Relaxed structures from a DFT study of these cases:
- atomic O on the Al-terminated RuAl(100) surface; 1.4 O atoms/nm²
- subsurface interstitial O under the Al-terminated RuAl(100) surface; 1.4 O atoms/nm²
- inward diffusion of O at the Al-terminated RuAl(100) surface; 1.4 O atoms/nm²
- outward diffusion of O at the Al-terminated RuAl(100) surface; 1.4 O atoms/nm²
- the transition state for diffusion of O into the Al-terminated RuAl(100) surface; 1.4 O atoms/nm²

They can include metastable forms, forms that only their symmetry keeps from distorting, and reference structures, such as a clean host or a free molecule. Many lattices were held, and may come from another functional. Learned potentials proposed many of the starting structures, and made any amorphous part.

A slab (40 Al, 1 O and 32 Ru atoms), relaxed in rev-vdW-DF2 with the first 24 atoms held:
73
Lattice="8.4615 0 0 0 8.4615 0 0 0 25.5" pbc="T T F"
Al 0 0 5.5
Al 4.231 0 5.5
Al 2.115 2.115 5.5
Al 6.346 2.115 5.5
Al 0 4.231 5.5
Al 4.231 4.231 5.5
Al 2.115 6.346 5.5
Al 6.346 6.346 5.5
Ru 2.115 0 6.996
Ru 6.346 0 6.996
Ru 0 2.115 6.996
Ru 4.231 2.115 6.996
Ru 2.115 4.231 6.996
Ru 6.346 4.231 6.996
Ru 0 6.346 6.996
Ru 4.231 6.346 6.996
Al 0 0 8.492
Al 4.231 0 8.492
Al 2.115 2.115 8.492
Al 6.346 2.115 8.492
Al 0 4.231 8.492
Al 4.231 4.231 8.492
Al 2.115 6.346 8.492
Al 6.346 6.346 8.492
Ru 2.115 0 9.99
Ru 6.344 0.001 9.986
Ru 0.001 2.115 9.986
Ru 4.231 2.116 9.99
Ru 2.116 4.229 9.986
Ru 6.346 4.231 9.987
Ru 0 6.346 9.987
Ru 4.23 6.348 9.986
Al 4.226 0.005 11.475
Al 2.12 2.111 11.475
Al 6.347 2.119 11.476
Al 4.233 4.233 11.476
Al 8.459 4.233 11.476
Al 2.112 6.345 11.476
Al 6.348 6.345 11.476
Al 8.46 8.459 11.476
Ru 6.342 0 12.962
Ru 0.003 2.116 12.962
Ru 4.237 2.123 12.967
Ru 2.114 4.227 12.962
Ru 6.347 4.233 12.974
Ru 8.459 6.345 12.974
Ru 4.231 6.351 12.962
Ru 2.108 8.456 12.967
Al 8.412 0.005 14.453
Al 2.095 2.136 14.451
Al 6.394 2.111 14.453
Al 0.012 4.219 14.463
Al 4.226 4.28 14.453
Al 2.12 6.298 14.453
Al 6.334 6.359 14.462
Al 4.25 8.443 14.451
Ru 4.241 2.127 15.867
Ru 2.104 8.452 15.867
Ru 6.352 4.237 16.012
Ru 8.455 6.341 16.013
Ru 6.296 0.013 16.063
Ru 0.049 2.103 16.063
Ru 2.128 4.182 16.062
Ru 4.218 6.396 16.063
Al 6.346 2.126 17.25
Al 4.24 4.231 17.25
Al 2.105 6.346 17.25
Al 0.01 4.221 17.289
Al 6.336 6.356 17.29
Al -0.001 8.452 17.25
Al 4.133 0.098 17.446
Al 2.212 2.019 17.446
O 3.17 1.056 18.61

A slab (40 Al, 1 O and 32 Ru atoms), relaxed in rev-vdW-DF2 with the first 24 atoms held:
73
Lattice="8.4615 0 0 0 8.4615 0 0 0 25.5" pbc="T T F"
Al 0 0 5.5
Al 4.231 0 5.5
Al 2.115 2.115 5.5
Al 6.346 2.115 5.5
Al 0 4.231 5.5
Al 4.231 4.231 5.5
Al 2.115 6.346 5.5
Al 6.346 6.346 5.5
Ru 2.115 0 6.996
Ru 6.346 0 6.996
Ru 0 2.115 6.996
Ru 4.231 2.115 6.996
Ru 2.115 4.231 6.996
Ru 6.346 4.231 6.996
Ru 0 6.346 6.996
Ru 4.231 6.346 6.996
Al 0 0 8.492
Al 4.231 0 8.492
Al 2.115 2.115 8.492
Al 6.346 2.115 8.492
Al 0 4.231 8.492
Al 4.231 4.231 8.492
Al 2.115 6.346 8.492
Al 6.346 6.346 8.492
Ru 4.259 2.116 9.992
Ru 8.433 2.115 9.992
Ru 6.346 4.24 9.998
Ru 2.115 4.26 9.992
Ru 4.239 6.346 9.997
Ru 8.453 6.346 9.998
Ru 2.115 8.433 9.992
Ru 6.346 8.453 9.998
Al 2.115 2.116 11.191
Al 6.346 2.115 11.49
Al 4.25 4.251 11.488
Al 8.442 4.251 11.488
Al 2.115 6.346 11.49
Al 6.346 6.347 11.544
Al 4.25 8.442 11.487
Al 8.441 8.442 11.488
Ru 6.345 0.031 13.031
O 2.115 2.116 13.006
Ru 4.276 2.117 13.031
Ru 8.416 2.116 13.031
Ru 6.346 4.202 13.031
Ru 2.115 4.276 13.031
Ru 0.029 6.347 13.031
Ru 4.2 6.347 13.031
Ru 2.114 8.417 13.031
Al 6.345 6.348 14.512
Al 6.345 2.117 14.569
Al 4.25 4.252 14.557
Al 8.441 4.252 14.556
Al 2.114 6.347 14.569
Al 4.249 8.443 14.556
Al 8.441 8.443 14.557
Al 2.114 2.117 14.823
Ru 6.344 0.004 16.116
Ru 4.232 2.117 16.131
Ru 8.457 2.117 16.131
Ru 2.114 4.235 16.131
Ru 6.345 4.231 16.117
Ru 0 6.347 16.116
Ru 4.227 6.348 16.116
Ru 2.114 8.46 16.132
Al 6.345 2.117 17.392
Al 4.235 4.239 17.382
Al 8.455 4.238 17.383
Al 2.114 6.348 17.392
Al 6.345 6.348 17.365
Al 4.235 8.458 17.383
Al 8.454 8.458 17.382
Al 2.115 2.117 17.462

A slab (40 Al, 1 O and 32 Ru atoms), relaxed in rev-vdW-DF2 with the first 24 atoms held:
73
Lattice="8.4615 0 0 0 8.4615 0 0 0 25.5" pbc="T T F"
Al 0 0 5.5
Al 4.231 0 5.5
Al 2.115 2.115 5.5
Al 6.346 2.115 5.5
Al 0 4.231 5.5
Al 4.231 4.231 5.5
Al 2.115 6.346 5.5
Al 6.346 6.346 5.5
Ru 2.115 0 6.996
Ru 6.346 0 6.996
Ru 0 2.115 6.996
Ru 4.231 2.115 6.996
Ru 2.115 4.231 6.996
Ru 6.346 4.231 6.996
Ru 0 6.346 6.996
Ru 4.231 6.346 6.996
Al 0 0 8.492
Al 4.231 0 8.492
Al 2.115 2.115 8.492
Al 6.346 2.115 8.492
Al 0 4.231 8.492
Al 4.231 4.231 8.492
Al 2.115 6.346 8.492
Al 6.346 6.346 8.492
Ru 2.12 0.006 9.981
Ru 0.006 2.12 9.981
Ru 4.229 2.117 9.981
Ru 2.117 4.23 9.981
Ru 6.34 4.226 9.981
Ru 4.226 6.341 9.981
Ru 8.459 6.349 10.004
Ru 6.349 8.459 10.004
Al 0.03 0.03 11.467
Al 2.126 2.126 11.483
Al 6.35 2.116 11.46
Al 4.22 4.22 11.483
Al 8.457 4.231 11.46
Al 6.316 6.317 11.467
Al 2.116 6.351 11.46
Al 4.23 8.458 11.46
Ru 2.142 0 12.966
Ru 6.331 0.015 12.955
Ru 4.25 2.096 12.976
Ru 8.46 2.143 12.966
Ru 6.347 4.204 12.966
Ru 2.095 4.252 12.976
Ru 0.014 6.332 12.955
Ru 4.204 6.348 12.966
Al 0.226 0.228 14.466
Al 6.358 2.139 14.482
Al 2.154 2.155 14.463
Al 4.191 4.193 14.463
Al 8.449 4.208 14.482
Al 6.119 6.12 14.467
Al 2.138 6.359 14.482
O 7.403 7.404 14.514
Al 4.208 8.45 14.482
Ru 2.125 0 16.073
Ru 6.334 0.012 16.143
Ru 4.241 2.105 16.056
Ru 8.459 2.126 16.074
Ru 2.103 4.243 16.056
Ru 6.347 4.221 16.073
Ru 0.011 6.335 16.142
Ru 4.22 6.349 16.074
Al 2.128 2.13 17.308
Al 6.35 2.126 17.34
Al 4.217 4.218 17.308
Al 8.456 4.223 17.339
Al 2.124 6.352 17.339
Al 4.221 8.458 17.34
Al 0.041 0.042 17.366
Al 6.305 6.306 17.366

A slab (40 Al, 1 O and 32 Ru atoms), relaxed in rev-vdW-DF2 with the first 24 atoms held:
73
Lattice="8.4615 0 0 0 8.4615 0 0 0 25.5" pbc="T T F"
Al 0 0 5.5
Al 4.231 0 5.5
Al 2.115 2.115 5.5
Al 6.346 2.115 5.5
Al 0 4.231 5.5
Al 4.231 4.231 5.5
Al 2.115 6.346 5.5
Al 6.346 6.346 5.5
Ru 2.115 0 6.996
Ru 6.346 0 6.996
Ru 0 2.115 6.996
Ru 4.231 2.115 6.996
Ru 2.115 4.231 6.996
Ru 6.346 4.231 6.996
Ru 0 6.346 6.996
Ru 4.231 6.346 6.996
Al 0 0 8.492
Al 4.231 0 8.492
Al 2.115 2.115 8.492
Al 6.346 2.115 8.492
Al 0 4.231 8.492
Al 4.231 4.231 8.492
Al 2.115 6.346 8.492
Al 6.346 6.346 8.492
Ru 4.227 2.11 9.981
Ru 8.458 2.118 10.001
Ru 2.119 4.236 9.981
Ru 6.349 4.227 10.002
Ru 4.23 6.347 9.981
Ru 0.005 6.35 9.981
Ru 2.116 8.46 9.981
Ru 6.34 8.457 9.981
Al 8.458 0.001 11.458
Al 2.114 2.118 11.458
Al 6.318 2.087 11.468
Al 4.231 4.227 11.458
Al 0.028 4.259 11.467
Al 6.349 6.345 11.458
Al 2.126 6.357 11.482
Al 4.219 8.45 11.482
Ru 2.094 0.02 12.976
Ru 0.014 2.1 12.957
Ru 4.202 2.116 12.964
Ru 2.143 4.23 12.964
Ru 6.33 4.245 12.956
Ru 4.25 6.325 12.977
Ru 8.461 6.374 12.964
Ru 6.346 8.433 12.964
Al 6.117 1.886 14.464
Al 2.138 2.127 14.482
O 7.402 3.172 14.506
Al 4.207 4.217 14.483
Al 0.226 4.457 14.463
Al 2.153 6.384 14.462
Al 6.358 6.367 14.482
Al 4.191 8.422 14.461
Al 8.448 8.437 14.483
Ru 2.103 0.01 16.05
Ru 0.008 2.103 16.134
Ru 4.221 2.115 16.073
Ru 2.123 4.227 16.074
Ru 6.334 4.238 16.136
Ru 4.241 6.333 16.05
Ru 8.459 6.353 16.074
Ru 6.347 8.451 16.073
Al 2.122 2.117 17.335
Al 4.221 4.225 17.336
Al 2.13 6.36 17.306
Al 6.349 6.352 17.334
Al 4.215 8.444 17.306
Al 8.457 8.451 17.335
Al 6.307 2.074 17.366
Al 0.038 4.267 17.366

A slab (40 Al, 1 O and 32 Ru atoms), relaxed in rev-vdW-DF2 with the first 24 atoms held:
73
Lattice="8.4615 0 0 0 8.4615 0 0 0 25.5" pbc="T T F"
Al 0 0 5.5
Al 4.231 0 5.5
Al 2.115 2.115 5.5
Al 6.346 2.115 5.5
Al 0 4.231 5.5
Al 4.231 4.231 5.5
Al 2.115 6.346 5.5
Al 6.346 6.346 5.5
Ru 2.115 0 6.996
Ru 6.346 0 6.996
Ru 0 2.115 6.996
Ru 4.231 2.115 6.996
Ru 2.115 4.231 6.996
Ru 6.346 4.231 6.996
Ru 0 6.346 6.996
Ru 4.231 6.346 6.996
Al 0 0 8.492
Al 4.231 0 8.492
Al 2.115 2.115 8.492
Al 6.346 2.115 8.492
Al 0 4.231 8.492
Al 4.231 4.231 8.492
Al 2.115 6.346 8.492
Al 6.346 6.346 8.492
Ru 0.001 2.115 9.986
Ru 4.229 2.115 9.986
Ru 2.115 4.234 9.985
Ru 6.346 4.232 9.986
Ru 0.003 6.346 9.985
Ru 4.227 6.346 9.985
Ru 2.115 8.458 9.985
Ru 6.346 8.46 9.986
Al 6.345 2.115 11.448
Al 2.116 2.115 11.458
Al 0.002 4.233 11.473
Al 4.229 4.232 11.473
Al 2.115 6.345 11.478
Al 6.346 6.347 11.458
Al 0.001 8.459 11.473
Al 4.229 8.46 11.473
Ru 2.114 0.001 12.973
Ru 0.036 2.115 12.975
Ru 4.195 2.115 12.977
Ru 2.115 4.228 12.974
Ru 6.346 4.266 12.975
Ru 4.232 6.345 12.974
Ru 8.459 6.346 12.974
Ru 6.345 8.426 12.977
Al 6.348 2.118 14.143
Al 0.013 4.244 14.443
Al 4.216 4.245 14.444
Al 0.014 8.447 14.444
Al 4.213 8.444 14.443
Al 2.114 2.113 14.488
Al 2.114 6.345 14.467
Al 6.344 6.344 14.488
O 6.343 2.112 15.959
Ru 2.113 4.206 16.046
Ru 8.436 6.344 16.046
Ru 2.113 0.021 16.051
Ru 0.012 2.114 16.083
Ru 4.213 2.113 16.084
Ru 6.345 4.243 16.084
Ru 4.251 6.344 16.051
Ru 6.344 8.444 16.084
Al 2.112 6.343 17.273
Al 2.112 2.115 17.361
Al 0.032 4.263 17.352
Al 4.194 4.261 17.351
Al 6.345 6.344 17.361
Al 0.03 8.425 17.351
Al 4.194 8.425 17.352
Al 6.346 2.116 17.875
